Relaxed crystal structures

Zn5TeSe4 (R3m), relaxed in r2SCAN+rVV10:
{"group": "R3m", "cell": {"a": 4.053, "c": 49.618}, "sites": [["Zn", "3a", 0, 0, 0], ["Zn", "3a", 0, 0, 0.4071], ["Zn", "3a", 0, 0, 0.805], ["Zn", "3a", 0, 0, 0.2033], ["Zn", "3a", 0, 0, 0.6016], ["Te", "3a", 0, 0, 0.0529], ["Se", "3a", 0, 0, 0.456], ["Se", "3a", 0, 0, 0.8543], ["Se", "3a", 0, 0, 0.2526], ["Se", "3a", 0, 0, 0.6509]]}
